Relaxed structures: InAs0.25P0.75/In0.8125Al0.1875P on InP(001)

Each layer is strained to the substrate's lattice, and an alloy is one quasirandom cell.

A superlattice of the two layers (Al5As6In43P42), relaxed in r2SCAN:
96
Lattice="8.3226 0 0 0 8.3226 0 0 0 35.0931" pbc="T T T"
In 4.225 8.285 0.733
In 8.256 8.296 0.701
In 4.186 4.196 0.775
In 8.297 4.183 0.784
P 2.086 4.192 2.229
As 2.075 8.293 2.213
P 6.236 4.172 2.282
P 6.246 8.31 2.267
In 2.121 2.118 3.714
In 6.204 2.077 3.728
In 2.079 6.206 3.783
In 6.243 6.244 3.763
As 0.005 2.084 5.25
P 4.158 2.084 5.249
P 4.165 6.238 5.242
P 8.319 6.236 5.245
In 4.163 4.17 6.731
In 4.157 8.313 6.723
In 8.322 4.208 6.77
In 0.004 8.274 6.762
P 2.089 4.187 8.228
P 6.235 4.187 8.221
P 2.09 8.295 8.224
P 6.234 8.297 8.218
In 6.245 2.083 9.648
In 2.078 2.077 9.658
In 2.083 6.245 9.748
In 6.24 6.238 9.739
As 4.166 2.088 11.217
As 8.318 2.078 11.23
P 4.166 6.235 11.216
P 8.319 6.244 11.233
In 4.158 4.209 12.748
In 4.196 8.277 12.718
In 0.004 4.201 12.76
In 8.285 8.283 12.767
P 2.088 4.177 14.238
P 6.235 4.182 14.219
As 2.107 8.315 14.28
P 6.214 8.303 14.26
In 6.181 2.101 15.688
In 6.219 6.223 15.742
In 2.148 2.144 15.774
In 2.103 6.187 15.794
As 8.292 2.072 17.222
P 8.308 6.246 17.196
P 4.201 2.195 17.307
P 4.178 6.131 17.278
In 4.185 8.306 18.65
Al 4.192 4.185 18.663
In 8.284 4.215 18.701
In 8.292 8.263 18.737
P 2.191 4.17 19.978
P 6.123 4.273 20.099
P 2.109 8.318 20.112
P 6.202 8.212 20.216
In 2.124 2.124 21.502
In 6.201 2.116 21.513
In 2.13 6.201 21.518
Al 6.193 6.207 21.531
P 8.223 6.227 22.82
P 0.004 2.087 22.906
P 4.16 2.184 23.034
P 4.263 6.136 22.962
Al 4.178 4.174 24.349
In 8.307 4.179 24.339
In 8.305 8.299 24.341
In 4.175 8.306 24.354
P 2.185 4.173 25.683
P 6.138 4.16 25.71
P 6.233 0.001 25.833
P 2.087 8.316 25.805
In 2.124 2.123 27.234
In 6.204 2.121 27.242
In 2.123 6.205 27.227
In 6.201 6.201 27.235
P 0.002 6.222 28.63
P 8.317 2.099 28.658
P 4.173 2.186 28.792
P 4.159 6.138 28.765
Al 4.174 4.179 30.135
In 8.309 4.176 30.126
In 4.179 8.308 30.138
In 8.301 8.306 30.093
P 2.067 0.004 31.542
P 2.182 4.16 31.46
P 6.141 4.264 31.525
P 6.253 8.224 31.625
In 6.225 2.113 32.946
Al 6.228 6.215 32.936
In 2.099 2.104 32.97
In 2.091 6.222 32.96
P 4.276 6.229 34.318
P 8.206 6.206 34.301
P 4.173 2.089 34.438
P 8.312 2.109 34.401
